Relaxed structures: GaAs0.5Sb0.5/Al0.9375Ga0.0625As0.625Sb0.375 on InP(001)

Each layer is strained to the substrate's lattice, and an alloy is one quasirandom cell.

A superlattice of the two layers (Al23As29Ga25Sb19), relaxed in r2SCAN:
96
Lattice="8.3226 0 0 0 8.3226 0 0 0 35.0534" pbc="T T T"
Ga 8.252 4.143 0.688
Ga 8.314 0.011 0.828
Ga 4.256 4.256 0.773
Ga 4.165 8.259 0.915
As 2.05 0 2.245
Sb 2.063 4.17 2.231
As 6.28 4.166 2.186
As 6.268 8.319 2.241
Ga 6.251 2.082 3.611
Ga 6.338 6.238 3.584
Ga 2.078 1.982 3.713
Ga 1.97 6.352 3.694
As 4.196 2.041 5.052
As 8.293 2.056 5.052
Sb 4.187 6.26 5.108
As 8.281 6.274 5.094
Ga 8.315 4.153 6.403
Ga 8.23 0.018 6.501
Ga 4.163 4.027 6.5
Ga 4.273 0.113 6.599
Sb 2.059 0.04 8.043
As 6.283 0.049 8.024
Sb 2.046 4.114 8.031
Sb 6.271 4.128 8.03
Ga 6.245 6.359 9.442
Ga 6.344 1.979 9.562
Ga 2.085 6.234 9.558
Ga 1.962 2.08 9.681
As 8.275 2.045 11.097
Sb 4.191 2.056 11.092
Sb 4.204 6.27 11.092
Sb 8.286 6.258 11.08
Ga 8.208 4.048 12.533
Ga 8.316 0.093 12.607
Ga 4.293 4.156 12.638
Ga 4.16 0.009 12.712
As 2.044 0.041 14.033
As 6.273 0.028 14.031
Sb 2.056 4.131 14.035
As 6.285 4.121 14.088
Ga 6.337 6.272 15.387
Ga 1.972 6.356 15.442
Ga 6.255 2.033 15.505
Ga 2.073 1.975 15.563
As 4.176 1.996 16.924
As 8.31 2.023 16.935
Sb 4.169 6.286 16.889
As 8.303 6.306 16.884
Al 8.321 4.184 18.165
Al 4.159 4.041 18.274
Al 8.302 8.307 18.386
Al 4.179 0.079 18.494
Sb 2.042 4.162 19.81
Sb 6.278 4.163 19.811
As 2.044 8.317 19.818
As 6.277 8.32 19.852
Al 1.957 1.977 21.285
Al 6.363 1.986 21.3
Al 2.075 6.342 21.326
Al 6.247 6.336 21.336
As 0.002 6.271 22.718
As 4.159 6.28 22.718
As 0.003 2.053 22.781
Sb 4.155 2.066 22.759
Al 0.003 4.186 24.108
Al 0.001 8.301 24.142
Al 4.159 4.294 24.2
Al 4.161 8.21 24.239
As 2.05 4.21 25.542
As 6.275 4.206 25.543
As 2.049 8.283 25.542
As 6.276 8.284 25.544
Al 2.072 2.072 26.859
Al 6.25 2.07 26.864
Ga 1.984 6.261 26.991
Al 6.349 6.26 26.975
Sb 4.158 2.032 28.467
Sb 0.003 2.053 28.477
Sb 4.16 6.271 28.475
As 8.318 6.291 28.462
Al 8.321 4.293 29.875
Al 4.156 4.152 30
Al 0.008 8.211 30.038
Al 4.149 8.309 30.154
Sb 2.034 4.198 31.533
Sb 6.281 4.2 31.529
As 2.041 8.271 31.513
As 6.277 8.269 31.471
Al 6.359 1.943 32.909
Al 1.953 1.964 32.942
Al 2.075 6.345 33.083
Al 6.248 6.369 33.054
Sb 4.172 2.038 34.393
As 8.301 2.017 34.408
As 4.178 6.314 34.446
As 8.308 6.298 34.444
